Relaxed structures from a DFT study of MoOCl4 adsorbed on Si-terminated tetragonal MoSi2(112) precovered with 7.3 H per nm²

They can include metastable forms and reference structures, such as a clean host or a free molecule. Learned potentials proposed many of the starting structures, and made any amorphous part.

A slab (Cl4H9Mo25OSi60), relaxed in rev-vdW-DF2 with the first 48 atoms held:
99
Lattice="12.8556 0 0 -3.222 9.6417 0 0 0 27.5" pbc="T T F"
Si 3.178 3.18 6
Si 9.606 3.18 6
Si -0.039 6.394 6
Si 6.389 6.394 6
Si 3.172 9.608 6
Si 9.6 9.608 6
Si 5.609 2.397 6.673
Si 12.036 2.397 6.673
Si 2.392 5.611 6.673
Si 8.82 5.611 6.673
Si -0.825 8.825 6.673
Si 5.603 8.825 6.673
Mo 1.581 1.583 7.321
Mo 8.009 1.583 7.321
Mo 4.793 4.797 7.321
Mo 11.22 4.797 7.321
Mo 1.576 8.011 7.321
Mo 8.004 8.011 7.321
Si 3.982 0.769 7.968
Si 10.41 0.769 7.968
Si 0.765 3.983 7.968
Si 7.193 3.983 7.968
Si 3.977 7.197 7.968
Si 10.404 7.197 7.968
Si 3.196 3.199 8.641
Si 9.624 3.199 8.641
Si -0.02 6.413 8.641
Si 6.407 6.413 8.641
Si 3.191 9.627 8.641
Si 9.619 9.627 8.641
Mo 5.597 2.385 9.289
Mo 12.024 2.385 9.289
Mo 2.38 5.599 9.289
Mo 8.808 5.599 9.289
Mo -0.836 8.813 9.289
Mo 5.591 8.813 9.289
Si 1.57 1.571 9.937
Si 7.997 1.571 9.937
Si 4.781 4.785 9.937
Si 11.209 4.785 9.937
Si 1.564 7.999 9.937
Si 7.992 7.999 9.937
Si 4 0.787 10.609
Si 10.428 0.787 10.609
Si 0.784 4.001 10.609
Si 7.212 4.001 10.609
Si 3.995 7.215 10.609
Si 10.423 7.215 10.609
Mo 3.185 3.2 11.255
Mo 9.613 3.191 11.281
Mo -0.032 6.395 11.257
Mo 6.411 6.399 11.275
Mo 3.191 9.61 11.253
Mo 9.611 9.616 11.275
Si 5.607 2.389 11.855
Si 12.038 2.398 11.894
Si 2.394 5.617 11.885
Si 8.824 5.62 11.892
Si -0.817 8.839 11.875
Si 5.592 8.826 11.887
Si 8.018 1.547 12.744
Si 1.604 1.563 12.739
Si 4.808 4.786 12.747
Si 11.243 4.795 12.741
Si 1.601 8.003 12.703
Si 8.023 8.003 12.76
Mo 4.028 0.831 13.151
Mo 10.436 0.798 13.202
Mo 0.803 4.014 13.195
Mo 7.223 4.009 13.213
Mo -2.391 7.244 13.232
Mo 4.023 7.217 13.184
Si 3.215 3.134 13.825
Si 9.657 3.141 13.846
Si 0.039 6.331 13.858
Si 6.449 6.383 13.854
Si -3.203 9.588 13.853
Si 3.131 9.457 14.127
Si 5.864 2.218 14.382
Si -0.437 8.626 14.393
Si -0.526 2.214 14.512
Si 2.713 5.404 14.505
Si 9.119 5.42 14.516
Si 5.8 8.696 14.502
H 10.281 0.419 14.912
H 0.644 3.608 14.903
H 7.031 3.625 14.923
H 3.772 6.869 14.89
H 10.218 6.871 14.937
O 2.455 9.028 15.701
H -0.741 2.236 15.993
H 2.579 5.362 15.996
H 8.956 5.395 16.006
H 5.676 8.668 15.997
Mo 0.843 9.493 16.408
Cl 5.433 2.232 16.508
Cl 2.177 1.237 16.603
Cl 0.057 7.308 16.951
Cl 4.418 0.009 18.689

A slab (Cl4H9Mo25OSi60, net moment 1.8 μB), relaxed in rev-vdW-DF2 with the first 48 atoms held:
99
Lattice="12.8556 0 0 -3.222 9.6417 0 0 0 27.5" pbc="T T F"
Si 3.178 3.18 6
Si 9.606 3.18 6
Si -0.039 6.394 6
Si 6.389 6.394 6
Si 3.172 9.608 6
Si 9.6 9.608 6
Si 5.609 2.397 6.673
Si 12.036 2.397 6.673
Si 2.392 5.611 6.673
Si 8.82 5.611 6.673
Si -0.825 8.825 6.673
Si 5.603 8.825 6.673
Mo 1.581 1.583 7.321
Mo 8.009 1.583 7.321
Mo 4.793 4.797 7.321
Mo 11.22 4.797 7.321
Mo 1.576 8.011 7.321
Mo 8.004 8.011 7.321
Si 3.982 0.769 7.968
Si 10.41 0.769 7.968
Si 0.765 3.983 7.968
Si 7.193 3.983 7.968
Si 3.977 7.197 7.968
Si 10.404 7.197 7.968
Si 3.196 3.199 8.641
Si 9.624 3.199 8.641
Si -0.02 6.413 8.641
Si 6.407 6.413 8.641
Si 3.191 9.627 8.641
Si 9.619 9.627 8.641
Mo 5.597 2.385 9.289
Mo 12.024 2.385 9.289
Mo 2.38 5.599 9.289
Mo 8.808 5.599 9.289
Mo -0.836 8.813 9.289
Mo 5.591 8.813 9.289
Si 1.57 1.571 9.937
Si 7.997 1.571 9.937
Si 4.781 4.785 9.937
Si 11.209 4.785 9.937
Si 1.564 7.999 9.937
Si 7.992 7.999 9.937
Si 4 0.787 10.609
Si 10.428 0.787 10.609
Si 0.784 4.001 10.609
Si 7.212 4.001 10.609
Si 3.995 7.215 10.609
Si 10.423 7.215 10.609
Mo 3.186 3.204 11.269
Mo 9.609 3.195 11.282
Mo -0.026 6.389 11.261
Mo 6.401 6.402 11.289
Mo 3.2 9.617 11.262
Mo 9.599 9.62 11.273
Si 8.826 5.625 11.849
Si 5.61 2.405 11.877
Si 12.049 2.377 11.883
Si 2.353 5.636 11.915
Si -0.791 8.777 11.884
Si 5.596 8.833 11.882
Si 1.572 1.58 12.675
Si 8 1.566 12.743
Si 4.793 4.787 12.729
Si 11.222 4.802 12.652
Si 1.586 8.027 12.657
Si 8.031 8.013 12.737
Mo 4.016 0.801 13.113
Mo 10.422 0.806 13.192
Mo 0.803 4.001 13.2
Mo 7.228 4.027 13.235
Mo -2.4 7.228 13.215
Mo 4.011 7.233 13.192
Si 3.22 3.088 13.84
Si 9.626 3.2 13.837
Si 6.412 6.396 13.848
Si 3.152 9.552 13.839
Si 12.736 -0.001 13.928
Si -0.183 6.216 14.082
Si 8.912 5.639 14.441
H 0.898 7.313 14.386
Si -1.016 9.19 14.396
Si 5.865 2.197 14.506
Si 11.932 2.599 14.513
Si 2.737 5.35 14.497
Si 5.838 8.68 14.515
H 9.952 0.628 14.88
H 0.644 3.552 14.893
H 6.866 3.742 14.931
H 3.599 6.933 14.884
H 5.747 2.163 16.001
H 11.861 2.484 16.005
H 2.619 5.318 15.994
H 5.656 8.675 16
O 8.986 5.701 16.125
Cl -0.597 5.738 16.414
Mo 10.237 7.081 16.441
Cl 8.726 8.871 16.502
Cl -0.851 9.057 16.574
Cl 10.374 7.038 18.754

A slab (Cl4H9Mo25OSi60, net moment 1.8 μB), relaxed in rev-vdW-DF2 with the first 48 atoms held:
99
Lattice="12.8556 0 0 -3.222 9.6417 0 0 0 27.5" pbc="T T F"
Si 3.178 3.18 6
Si 9.606 3.18 6
Si -0.039 6.394 6
Si 6.389 6.394 6
Si 3.172 9.608 6
Si 9.6 9.608 6
Si 5.609 2.397 6.673
Si 12.036 2.397 6.673
Si 2.392 5.611 6.673
Si 8.82 5.611 6.673
Si -0.825 8.825 6.673
Si 5.603 8.825 6.673
Mo 1.581 1.583 7.321
Mo 8.009 1.583 7.321
Mo 4.793 4.797 7.321
Mo 11.22 4.797 7.321
Mo 1.576 8.011 7.321
Mo 8.004 8.011 7.321
Si 3.982 0.769 7.968
Si 10.41 0.769 7.968
Si 0.765 3.983 7.968
Si 7.193 3.983 7.968
Si 3.977 7.197 7.968
Si 10.404 7.197 7.968
Si 3.196 3.199 8.641
Si 9.624 3.199 8.641
Si -0.02 6.413 8.641
Si 6.407 6.413 8.641
Si 3.191 9.627 8.641
Si 9.619 9.627 8.641
Mo 5.597 2.385 9.289
Mo 12.024 2.385 9.289
Mo 2.38 5.599 9.289
Mo 8.808 5.599 9.289
Mo -0.836 8.813 9.289
Mo 5.591 8.813 9.289
Si 1.57 1.571 9.937
Si 7.997 1.571 9.937
Si 4.781 4.785 9.937
Si 11.209 4.785 9.937
Si 1.564 7.999 9.937
Si 7.992 7.999 9.937
Si 4 0.787 10.609
Si 10.428 0.787 10.609
Si 0.784 4.001 10.609
Si 7.212 4.001 10.609
Si 3.995 7.215 10.609
Si 10.423 7.215 10.609
Mo 3.18 3.204 11.267
Mo 9.615 3.195 11.284
Mo -0.027 6.391 11.269
Mo 6.401 6.405 11.283
Mo 3.201 9.607 11.267
Mo 9.616 9.626 11.308
Si 5.613 2.399 11.877
Si 12.047 2.392 11.861
Si 2.392 5.609 11.885
Si 8.812 5.619 11.883
Si -0.82 8.832 11.858
Si 5.601 8.828 11.888
Si 1.615 1.588 12.711
Si 11.223 4.801 12.726
Si 1.595 8.003 12.738
Si 8.008 1.563 12.774
Si 4.791 4.78 12.752
Si 8.03 8.017 12.755
Mo 4.021 0.788 13.111
Mo 10.446 0.812 13.203
Mo 0.782 4.017 13.209
Mo 7.213 4.012 13.213
Mo -2.405 7.226 13.195
Mo 4.006 7.225 13.207
Si 9.624 3.186 13.846
Si 0.016 6.37 13.844
Si 3.187 3.093 13.921
Si 6.447 6.387 13.851
Si 3.187 9.598 13.855
Si 9.652 9.58 13.948
Si -0.544 8.697 14.423
Si 5.736 2.298 14.503
Si -0.758 2.406 14.456
Si 2.642 5.444 14.502
Si 9.061 5.495 14.513
Si 5.84 8.683 14.51
H 10.239 0.417 14.903
H 6.977 3.671 14.921
H 0.446 3.802 14.916
H 3.761 6.908 14.917
H 10.155 6.942 14.904
H 5.636 2.257 16
H 2.494 5.425 15.993
H 8.925 5.453 16.003
H 5.655 8.692 15.995
O -0.71 2.196 16.139
Cl 2.413 2.266 16.445
Mo 0.528 0.848 16.563
Cl -0.737 8.65 16.612
Cl 8.756 8.628 16.742
Cl 0.57 0.994 18.866

A slab (Cl4H9Mo25OSi60, net moment 1.7 μB), relaxed in rev-vdW-DF2 with the first 48 atoms held:
99
Lattice="12.8556 0 0 -3.222 9.6417 0 0 0 27.5" pbc="T T F"
Si 3.178 3.18 6
Si 9.606 3.18 6
Si -0.039 6.394 6
Si 6.389 6.394 6
Si 3.172 9.608 6
Si 9.6 9.608 6
Si 5.609 2.397 6.673
Si 12.036 2.397 6.673
Si 2.392 5.611 6.673
Si 8.82 5.611 6.673
Si -0.825 8.825 6.673
Si 5.603 8.825 6.673
Mo 1.581 1.583 7.321
Mo 8.009 1.583 7.321
Mo 4.793 4.797 7.321
Mo 11.22 4.797 7.321
Mo 1.576 8.011 7.321
Mo 8.004 8.011 7.321
Si 3.982 0.769 7.968
Si 10.41 0.769 7.968
Si 0.765 3.983 7.968
Si 7.193 3.983 7.968
Si 3.977 7.197 7.968
Si 10.404 7.197 7.968
Si 3.196 3.199 8.641
Si 9.624 3.199 8.641
Si -0.02 6.413 8.641
Si 6.407 6.413 8.641
Si 3.191 9.627 8.641
Si 9.619 9.627 8.641
Mo 5.597 2.385 9.289
Mo 12.024 2.385 9.289
Mo 2.38 5.599 9.289
Mo 8.808 5.599 9.289
Mo -0.836 8.813 9.289
Mo 5.591 8.813 9.289
Si 1.57 1.571 9.937
Si 7.997 1.571 9.937
Si 4.781 4.785 9.937
Si 11.209 4.785 9.937
Si 1.564 7.999 9.937
Si 7.992 7.999 9.937
Si 4 0.787 10.609
Si 10.428 0.787 10.609
Si 0.784 4.001 10.609
Si 7.212 4.001 10.609
Si 3.995 7.215 10.609
Si 10.423 7.215 10.609
Mo 3.18 9.604 11.242
Mo 3.172 3.185 11.255
Mo 9.635 3.183 11.277
Mo -0.03 6.406 11.28
Mo 6.399 6.422 11.268
Mo 9.608 9.617 11.3
Si 5.55 2.422 11.88
Si 12.036 2.392 11.876
Si 2.43 5.568 11.927
Si 8.82 5.618 11.865
Si -0.8 8.815 11.859
Si 5.559 8.837 11.901
Si 1.585 1.604 12.642
Si 8.035 1.561 12.627
Si 4.816 4.794 12.655
Si 11.223 4.798 12.729
Si 7.994 8.007 12.736
Si 1.599 8.055 12.67
Mo 7.251 4.003 13.103
Mo 4.007 0.824 13.218
Mo 10.423 0.8 13.217
Mo 0.799 4.003 13.209
Mo 4.024 7.22 13.205
Mo 10.422 7.217 13.225
Si 9.603 3.19 13.84
Si 6.415 6.304 13.836
Si -0.087 6.454 13.826
Si 12.782 0.032 13.879
Si 3.002 3.013 14.109
Si 6.117 2.078 14.29
Si 3.03 9.325 14.275
H 4.12 4.089 14.36
Si -1.003 9.139 14.401
Si 11.966 2.59 14.511
Si 8.905 5.573 14.497
Si 2.133 5.949 14.514
Si 5.878 8.608 14.513
H 9.885 0.607 14.888
H 0.454 3.893 14.922
H 3.842 6.634 14.858
H 10.05 7.046 14.929
O 2.331 9.071 15.844
H 11.899 2.483 16.005
H 8.832 5.487 15.995
H 2.129 5.819 16.009
H 5.846 8.519 16.012
Cl 2.625 2.523 16.402
Mo 4.287 0.644 16.476
Cl 6.06 2.323 16.547
Cl -0.834 8.69 16.585
Cl 4.129 0.799 18.761

A slab (Cl4H9Mo25OSi60), relaxed in rev-vdW-DF2 with the first 48 atoms held:
99
Lattice="12.8556 0 0 -3.222 9.6417 0 0 0 27.5" pbc="T T F"
Si 3.178 3.18 6
Si 9.606 3.18 6
Si -0.039 6.394 6
Si 6.389 6.394 6
Si 3.172 9.608 6
Si 9.6 9.608 6
Si 5.609 2.397 6.673
Si 12.036 2.397 6.673
Si 2.392 5.611 6.673
Si 8.82 5.611 6.673
Si -0.825 8.825 6.673
Si 5.603 8.825 6.673
Mo 1.581 1.583 7.321
Mo 8.009 1.583 7.321
Mo 4.793 4.797 7.321
Mo 11.22 4.797 7.321
Mo 1.576 8.011 7.321
Mo 8.004 8.011 7.321
Si 3.982 0.769 7.968
Si 10.41 0.769 7.968
Si 0.765 3.983 7.968
Si 7.193 3.983 7.968
Si 3.977 7.197 7.968
Si 10.404 7.197 7.968
Si 3.196 3.199 8.641
Si 9.624 3.199 8.641
Si -0.02 6.413 8.641
Si 6.407 6.413 8.641
Si 3.191 9.627 8.641
Si 9.619 9.627 8.641
Mo 5.597 2.385 9.289
Mo 12.024 2.385 9.289
Mo 2.38 5.599 9.289
Mo 8.808 5.599 9.289
Mo -0.836 8.813 9.289
Mo 5.591 8.813 9.289
Si 1.57 1.571 9.937
Si 7.997 1.571 9.937
Si 4.781 4.785 9.937
Si 11.209 4.785 9.937
Si 1.564 7.999 9.937
Si 7.992 7.999 9.937
Si 4 0.787 10.609
Si 10.428 0.787 10.609
Si 0.784 4.001 10.609
Si 7.212 4.001 10.609
Si 3.995 7.215 10.609
Si 10.423 7.215 10.609
Mo 3.188 3.202 11.277
Mo 9.612 3.181 11.281
Mo -0.012 6.393 11.262
Mo 6.408 6.402 11.273
Mo 3.189 9.614 11.252
Mo 9.595 9.633 11.272
Si 5.583 2.402 11.891
Si 12.028 2.401 11.883
Si 2.418 5.587 11.91
Si 8.822 5.619 11.883
Si -0.813 8.825 11.867
Si 5.578 8.833 11.902
Si 1.549 1.536 12.704
Si 8.034 1.552 12.688
Si 4.828 4.814 12.66
Si 11.225 4.798 12.736
Si 1.584 8.027 12.659
Si 8.023 8.003 12.743
Mo -2.405 7.237 13.141
Mo 3.999 0.822 13.162
Mo 10.435 0.799 13.216
Mo 0.801 4.011 13.206
Mo 7.242 4.004 13.215
Mo 4.019 7.223 13.184
Si 9.653 3.158 13.847
Si 6.441 6.345 13.84
Si 3.096 3.089 13.856
Si -0.092 6.419 13.853
Si 9.617 9.595 13.869
Si 3.062 9.382 14.196
Si 5.969 2.108 14.38
H 4.128 4.139 14.397
Si -0.792 8.894 14.408
Si -0.618 2.312 14.513
Si 9.148 5.468 14.506
Si 2.185 5.941 14.493
Si 5.865 8.616 14.518
H 3.916 6.668 14.847
H 10.063 0.509 14.914
H 6.962 3.6 14.914
H 0.55 3.747 14.925
O 2.319 8.963 15.733
H 12.06 2.297 15.999
H 9.046 5.457 16.008
H 2.192 5.798 15.982
H 5.756 8.566 16.014
Mo 0.707 9.528 16.39
Cl 5.424 2.19 16.485
Cl 2.124 1.418 16.582
Cl -0.172 7.407 16.958
Cl 4.236 0.122 18.67

A slab (Cl4H9Mo25OSi60, net moment 0.6 μB), relaxed in rev-vdW-DF2 with the first 48 atoms held:
99
Lattice="12.8556 0 0 -3.222 9.6417 0 0 0 27.5" pbc="T T F"
Si 3.178 3.18 6
Si 9.606 3.18 6
Si -0.039 6.394 6
Si 6.389 6.394 6
Si 3.172 9.608 6
Si 9.6 9.608 6
Si 5.609 2.397 6.673
Si 12.036 2.397 6.673
Si 2.392 5.611 6.673
Si 8.82 5.611 6.673
Si -0.825 8.825 6.673
Si 5.603 8.825 6.673
Mo 1.581 1.583 7.321
Mo 8.009 1.583 7.321
Mo 4.793 4.797 7.321
Mo 11.22 4.797 7.321
Mo 1.576 8.011 7.321
Mo 8.004 8.011 7.321
Si 3.982 0.769 7.968
Si 10.41 0.769 7.968
Si 0.765 3.983 7.968
Si 7.193 3.983 7.968
Si 3.977 7.197 7.968
Si 10.404 7.197 7.968
Si 3.196 3.199 8.641
Si 9.624 3.199 8.641
Si -0.02 6.413 8.641
Si 6.407 6.413 8.641
Si 3.191 9.627 8.641
Si 9.619 9.627 8.641
Mo 5.597 2.385 9.289
Mo 12.024 2.385 9.289
Mo 2.38 5.599 9.289
Mo 8.808 5.599 9.289
Mo -0.836 8.813 9.289
Mo 5.591 8.813 9.289
Si 1.57 1.571 9.937
Si 7.997 1.571 9.937
Si 4.781 4.785 9.937
Si 11.209 4.785 9.937
Si 1.564 7.999 9.937
Si 7.992 7.999 9.937
Si 4 0.787 10.609
Si 10.428 0.787 10.609
Si 0.784 4.001 10.609
Si 7.212 4.001 10.609
Si 3.995 7.215 10.609
Si 10.423 7.215 10.609
Mo 3.182 3.211 11.264
Mo 9.638 3.183 11.26
Mo -0.007 6.396 11.263
Mo 6.397 6.422 11.261
Mo 3.201 9.607 11.258
Mo 9.608 9.637 11.269
Si 5.619 2.395 11.85
Si 12.033 2.403 11.89
Si 2.391 5.619 11.891
Si 8.833 5.617 11.865
Si -0.813 8.827 11.872
Si 5.597 8.832 11.888
Si 1.6 1.574 12.742
Si 4.806 4.782 12.742
Si 7.998 1.56 12.779
Si 11.219 4.795 12.769
Si 1.593 8.024 12.757
Si 8.017 7.998 12.758
Mo 4.018 0.799 13.119
Mo 7.227 4.009 13.111
Mo 10.436 7.22 13.125
Mo 10.442 0.8 13.206
Mo 0.798 4.015 13.21
Mo 4.02 7.229 13.207
Si 9.6 3.161 13.848
Si 6.449 6.335 13.844
Si -0.02 6.392 13.839
Si 3.23 3.127 13.856
Si -3.19 9.556 13.853
Si 3.163 9.572 13.956
Si 5.787 2.32 14.39
Si -0.592 2.24 14.506
Si 2.636 5.454 14.511
Si 8.985 5.517 14.479
Si -0.639 8.737 14.489
Si 5.839 8.672 14.509
H 10.135 0.495 14.91
H 0.512 3.701 14.916
H 3.749 6.883 14.908
H 5.614 2.459 15.882
H -0.724 2.212 15.999
H 2.503 5.423 16.003
H 8.924 5.548 15.983
H 5.777 8.576 16
H -0.706 8.768 15.99
Cl 2.677 9.158 16.592
Cl 8.206 1.752 16.901
Cl 3.754 1.652 17.72
Mo 6.075 1.569 17.89
Cl 6.101 3.859 18.191
O 6.378 0.942 19.403

A slab (H9Mo24Si60), relaxed in rev-vdW-DF2 with the first 48 atoms held:
93
Lattice="12.8556 0 0 -3.222 9.6417 0 0 0 27.5" pbc="T T F"
Si 3.178 3.18 6
Si 9.606 3.18 6
Si -0.039 6.394 6
Si 6.389 6.394 6
Si 3.172 9.608 6
Si 9.6 9.608 6
Si 5.609 2.397 6.673
Si 12.036 2.397 6.673
Si 2.392 5.611 6.673
Si 8.82 5.611 6.673
Si -0.825 8.825 6.673
Si 5.603 8.825 6.673
Mo 1.581 1.583 7.321
Mo 8.009 1.583 7.321
Mo 4.793 4.797 7.321
Mo 11.22 4.797 7.321
Mo 1.576 8.011 7.321
Mo 8.004 8.011 7.321
Si 3.982 0.769 7.968
Si 10.41 0.769 7.968
Si 0.765 3.983 7.968
Si 7.193 3.983 7.968
Si 3.977 7.197 7.968
Si 10.404 7.197 7.968
Si 3.196 3.199 8.641
Si 9.624 3.199 8.641
Si -0.02 6.413 8.641
Si 6.407 6.413 8.641
Si 3.191 9.627 8.641
Si 9.619 9.627 8.641
Mo 5.597 2.385 9.289
Mo 12.024 2.385 9.289
Mo 2.38 5.599 9.289
Mo 8.808 5.599 9.289
Mo -0.836 8.813 9.289
Mo 5.591 8.813 9.289
Si 1.57 1.571 9.937
Si 7.997 1.571 9.937
Si 4.781 4.785 9.937
Si 11.209 4.785 9.937
Si 1.564 7.999 9.937
Si 7.992 7.999 9.937
Si 4 0.787 10.609
Si 10.428 0.787 10.609
Si 0.784 4.001 10.609
Si 7.212 4.001 10.609
Si 3.995 7.215 10.609
Si 10.423 7.215 10.609
Mo 3.181 3.194 11.279
Mo 9.614 3.187 11.297
Mo -0.032 6.394 11.295
Mo 6.405 6.4 11.293
Mo 3.187 9.61 11.299
Mo 9.612 9.613 11.292
Si 5.581 2.434 11.8
Si 12.039 2.396 11.88
Si 2.392 5.605 11.878
Si 8.824 5.613 11.879
Si -0.837 8.838 11.852
Si 5.609 8.818 11.879
Si 1.6 1.579 12.734
Si 8.062 1.551 12.693
Si 4.804 4.79 12.728
Si 11.237 4.784 12.733
Si 1.603 7.982 12.697
Si 8.035 8.007 12.727
Mo 4.026 0.82 13.183
Mo 10.444 0.797 13.21
Mo 0.793 4.007 13.208
Mo 7.222 4.019 13.216
Mo -2.412 7.227 13.232
Mo 4.014 7.215 13.216
Si 9.662 3.14 13.863
Si 3.22 3.165 13.857
Si 0.022 6.321 13.881
Si 6.45 6.364 13.853
Si 3.244 9.483 13.895
Si 9.649 9.582 13.863
Si 5.988 2.106 14.158
Si -0.444 8.653 14.304
Si -0.537 2.215 14.505
Si 2.659 5.442 14.505
Si 9.133 5.412 14.516
Si 5.938 8.629 14.507
H 10.287 0.447 14.926
H 0.65 3.625 14.918
H 3.952 6.761 14.913
H 10.237 6.89 14.949
H 6.764 3.408 14.957
H -0.707 2.213 15.997
H 2.489 5.434 15.997
H 8.959 5.392 16.008
H 5.756 8.615 15.998
